Relaxed surfaces of LiTiV2N4 (Cmmm)

Miller indices refer to the conventional cell with roughly a = 5.8 Å, b = 8.2 Å, c = 2.9 Å. A slab's termination, or an adsorbate's site, needn't be the most stable one. Unless it was free, the lattice is the bulk crystal's, which may come from another functional.

A (201) slab (5 Li, 20 N, 5 Ti and 10 V atoms), relaxed in RPBE:
40
Lattice="5.8459 0 0 0.1104 5.8449 0 0 0 23.1116" pbc="T T F"
Li 1.506 1.478 7.23
N 5.929 5.818 7.291
N 2.956 0.009 7.39
N 0.065 2.956 7.39
N 3.027 2.971 7.377
Ti 4.465 4.381 7.47
V 4.475 1.409 7.576
V 1.493 4.447 7.576
N 4.431 4.348 9.382
V 2.856 0.082 9.484
N 4.44 1.434 9.472
N 1.497 1.469 9.474
V 0.136 2.854 9.484
Ti 2.987 2.931 9.455
N 1.518 4.412 9.472
Li 5.914 5.803 9.523
N 2.96 2.904 11.513
N 0.016 0.015 11.599
Ti 1.488 1.46 11.556
V 4.411 1.46 11.556
N 5.893 2.928 11.556
V 1.543 4.382 11.556
Li 4.466 4.382 11.556
N 3.038 5.837 11.556
V 2.84 0.066 13.627
N 1.478 1.45 13.637
N 4.381 1.485 13.64
V 0.12 2.838 13.627
Li 3.018 2.961 13.589
N 1.568 4.352 13.64
N 4.5 4.416 13.73
Ti 5.944 5.833 13.656
V 4.347 1.51 15.535
V 1.592 4.317 15.535
Ti 4.467 4.383 15.642
N 5.865 2.91 15.722
N 3.021 5.809 15.722
N 5.904 5.794 15.735
N 3.002 2.946 15.821
Li 1.469 1.442 15.881

A (201) slab with Cl added as an adsorbate (1 Cl, 10 Li, 40 N, 10 Ti and 20 V atoms), relaxed in RPBE with the first 48 atoms held:
81
Lattice="-5.7355 5.8449 0 -5.9564 -5.8449 0 0 0 23.1116" pbc="T T F"
Li -4.45 -4.367 5.98
N -5.873 -0.026 6.041
N -0.027 -0.026 6.041
Li -4.34 1.478 5.98
N -8.775 -2.874 6.127
N -5.891 -2.889 6.14
N -2.929 -2.874 6.127
N -8.736 0.009 6.14
N -2.89 0.009 6.14
N -5.781 2.956 6.14
Ti -7.338 -1.464 6.22
Ti -1.492 -1.464 6.22
V -7.328 -4.436 6.326
V -10.309 -1.398 6.326
V -4.463 -1.398 6.326
V -7.217 1.409 6.326
N -7.371 -1.496 8.132
N -1.525 -1.496 8.132
N -7.362 -4.411 8.222
N -4.459 -4.375 8.224
V -5.821 -2.991 8.234
Ti -8.815 -2.914 8.205
Ti -2.969 -2.914 8.205
N -10.284 -1.433 8.222
N -4.439 -1.433 8.222
V -8.836 0.082 8.234
V -2.99 0.082 8.234
N -7.252 1.434 8.222
N -4.348 1.469 8.224
V -5.71 2.854 8.234
Li -5.889 -0.042 8.273
Li -0.043 -0.042 8.273
N -5.941 -5.83 10.349
Ti -4.469 -4.385 10.306
N -5.909 -2.917 10.306
N -2.997 -2.941 10.263
Li -7.336 -1.463 10.306
V -4.414 -1.463 10.306
Li -1.491 -1.463 10.306
N -8.764 -0.008 10.306
N -5.83 0.015 10.349
N -2.918 -0.008 10.306
V -7.281 1.46 10.306
Ti -4.358 1.46 10.306
V -1.435 1.46 10.306
N -5.799 2.928 10.306
N -2.886 2.904 10.263
V -4.303 4.382 10.306
Li -8.787 -2.882 12.327
N -4.476 -4.389 12.387
V -5.827 -2.984 12.37
N -4.398 -1.49 12.376
Ti -5.871 -0.004 12.413
V -8.77 0.123 12.434
V -3.021 0.066 12.37
N -7.303 1.479 12.436
N -4.381 1.452 12.391
N -1.456 1.482 12.382
V -5.779 2.786 12.382
Li -8.664 2.95 12.355
N -4.29 4.346 12.381
Ti -5.738 5.826 12.39
N -7.307 -1.431 12.483
N -1.462 -1.41 12.485
V -7.382 -4.316 14.267
V -4.449 -1.528 14.269
V -4.259 4.22 14.266
Ti -7.356 -1.46 14.408
Ti -1.504 -1.37 14.398
N -8.825 -0.11 14.385
N -2.935 -0.032 14.448
N -5.923 -2.951 14.472
N -5.797 -0.17 14.458
N -0.062 -0.024 14.477
V -7.316 1.714 14.547
N -5.819 2.927 14.503
N -8.814 -2.904 14.558
N -8.646 2.934 14.585
Li -10.21 1.391 14.693
Li -4.357 1.397 14.744
Cl -7.221 1.318 16.852

A (201) slab with Cl added as an adsorbate (1 Cl, 10 Li, 40 N, 10 Ti and 20 V atoms), relaxed in RPBE with the first 48 atoms held:
81
Lattice="-5.7355 5.8449 0 -5.9564 -5.8449 0 0 0 23.1116" pbc="T T F"
Li -4.45 -4.367 5.98
N -5.873 -0.026 6.041
N -0.027 -0.026 6.041
Li -4.34 1.478 5.98
N -8.775 -2.874 6.127
N -5.891 -2.889 6.14
N -2.929 -2.874 6.127
N -8.736 0.009 6.14
N -2.89 0.009 6.14
N -5.781 2.956 6.14
Ti -7.338 -1.464 6.22
Ti -1.492 -1.464 6.22
V -7.328 -4.436 6.326
V -10.309 -1.398 6.326
V -4.463 -1.398 6.326
V -7.217 1.409 6.326
N -7.371 -1.496 8.132
N -1.525 -1.496 8.132
N -7.362 -4.411 8.222
N -4.459 -4.375 8.224
V -5.821 -2.991 8.234
Ti -8.815 -2.914 8.205
Ti -2.969 -2.914 8.205
N -10.284 -1.433 8.222
N -4.439 -1.433 8.222
V -8.836 0.082 8.234
V -2.99 0.082 8.234
N -7.252 1.434 8.222
N -4.348 1.469 8.224
V -5.71 2.854 8.234
Li -5.889 -0.042 8.273
Li -0.043 -0.042 8.273
N -5.941 -5.83 10.349
Ti -4.469 -4.385 10.306
N -5.909 -2.917 10.306
N -2.997 -2.941 10.263
Li -7.336 -1.463 10.306
V -4.414 -1.463 10.306
Li -1.491 -1.463 10.306
N -8.764 -0.008 10.306
N -5.83 0.015 10.349
N -2.918 -0.008 10.306
V -7.281 1.46 10.306
Ti -4.358 1.46 10.306
V -1.435 1.46 10.306
N -5.799 2.928 10.306
N -2.886 2.904 10.263
V -4.303 4.382 10.306
N -4.393 1.426 12.337
N -4.481 -4.397 12.383
V -5.855 -3.031 12.362
Li -2.956 -2.9 12.354
N -4.392 -1.493 12.395
N -1.474 -1.447 12.449
V -8.877 0.048 12.362
Ti -5.796 0.049 12.401
N -7.311 1.482 12.395
N -1.459 1.482 12.407
Li -2.878 2.912 12.355
N -4.281 4.358 12.407
N -7.293 -1.42 12.474
V -2.806 -0.052 12.48
Ti -0.013 -0.012 12.456
V -5.84 3.04 12.48
V -7.388 -4.261 14.317
V -4.402 -1.596 14.281
V -10.136 -1.461 14.317
V -7.414 1.474 14.281
Ti -7.309 -1.436 14.371
N -2.888 -0.047 14.41
N -5.837 2.958 14.41
N -5.908 -2.926 14.496
N -2.958 -2.903 14.548
N -8.772 -0.006 14.496
N -5.883 -0.036 14.483
N -0.035 -0.034 14.497
N -8.783 -2.882 14.573
Li -4.367 1.451 14.589
Li -4.491 -4.407 14.727
Ti -1.475 -1.448 14.87
Cl -1.461 -1.434 17.171

A (201) slab (10 Li, 40 N, 10 Ti and 20 V atoms), relaxed in RPBE with the first 48 atoms held:
80
Lattice="-5.7355 5.8449 0 -5.9564 -5.8449 0 0 0 23.1116" pbc="T T F"
Li -4.45 -4.367 5.98
N -5.873 -0.026 6.041
N -0.027 -0.026 6.041
Li -4.34 1.478 5.98
N -8.775 -2.874 6.127
N -5.891 -2.889 6.14
N -2.929 -2.874 6.127
N -8.736 0.009 6.14
N -2.89 0.009 6.14
N -5.781 2.956 6.14
Ti -7.338 -1.464 6.22
Ti -1.492 -1.464 6.22
V -7.328 -4.436 6.326
V -10.309 -1.398 6.326
V -4.463 -1.398 6.326
V -7.217 1.409 6.326
N -7.371 -1.496 8.132
N -1.525 -1.496 8.132
N -7.362 -4.411 8.222
N -4.459 -4.375 8.224
V -5.821 -2.991 8.234
Ti -8.815 -2.914 8.205
Ti -2.969 -2.914 8.205
N -10.284 -1.433 8.222
N -4.439 -1.433 8.222
V -8.836 0.082 8.234
V -2.99 0.082 8.234
N -7.252 1.434 8.222
N -4.348 1.469 8.224
V -5.71 2.854 8.234
Li -5.889 -0.042 8.273
Li -0.043 -0.042 8.273
N -5.941 -5.83 10.349
Ti -4.469 -4.385 10.306
N -5.909 -2.917 10.306
N -2.997 -2.941 10.263
Li -7.336 -1.463 10.306
V -4.414 -1.463 10.306
Li -1.491 -1.463 10.306
N -8.764 -0.008 10.306
N -5.83 0.015 10.349
N -2.918 -0.008 10.306
V -7.281 1.46 10.306
Ti -4.358 1.46 10.306
V -1.435 1.46 10.306
N -5.799 2.928 10.306
N -2.886 2.904 10.263
V -4.303 4.382 10.306
Li -8.786 -2.885 12.34
Li -2.942 -2.886 12.342
N -4.478 -4.394 12.386
V -5.836 -3.009 12.373
N -4.389 -1.491 12.389
Ti -5.86 -0.014 12.404
Ti -0.012 -0.011 12.406
V -8.854 0.067 12.373
V -3.005 0.067 12.372
N -4.369 1.45 12.386
N -7.309 1.484 12.389
N -1.464 1.484 12.389
V -5.725 2.84 12.372
N -4.28 4.353 12.389
N -7.303 -1.43 12.477
N -1.457 -1.43 12.478
V -4.361 -1.522 14.285
V -7.34 1.513 14.285
V -1.499 1.51 14.286
V -4.254 4.318 14.286
Ti -7.337 -1.464 14.39
Ti -1.491 -1.463 14.391
N -5.938 -2.934 14.467
N -5.897 -0.05 14.484
N -0.052 -0.051 14.486
N -8.781 -0.037 14.467
N -2.936 -0.036 14.469
N -5.827 2.91 14.469
Li -4.485 -4.401 14.623
N -8.8 -2.898 14.569
N -2.952 -2.897 14.569
Li -4.374 1.444 14.623
